Relaxed point defects in Tm6Ni13Zn3 (R-3m)

Each is one defect in a periodic cell, named by the atoms that it adds and removes. Nearby atoms may have rearranged, and its site needn't be the most stable one. Unless it was free, the lattice is the bulk crystal's, which may come from another functional.

One interstitial C atom (CNi13Tm6Zn3, net moment 0.4 μB), relaxed in r2SCAN with the lattice free:
23
Lattice="-6.1216 3.5343 2.5075 6.1216 3.5343 2.5075 0 7.0686 -2.5075" pbc="T T T"
Tm -1.705 6.078 -1.043
Tm 1.717 6.078 -1.043
Tm 0.006 9.042 -1.043
Ni -2.069 3.591 -0.002
Ni -4.041 7.007 -0.002
Ni 0.006 4.673 0.892
Ni -2.066 8.263 0.892
Ni 2.078 8.263 0.892
Zn -3.055 1.765 1.252
Zn -6.116 7.066 1.252
Ni 0.006 7.066 1.252
Ni -2.066 5.87 1.612
Ni 2.078 5.87 1.612
Ni 0.006 9.459 1.612
C -6.116 3.532 2.506
Ni -1.966 3.532 2.506
Ni 1.978 3.532 2.506
Ni -4.041 7.126 2.506
Ni -2.069 10.541 2.506
Tm 0.006 5.09 3.547
Tm -1.705 8.054 3.547
Tm 1.717 8.054 3.547
Zn -3.055 5.299 3.76
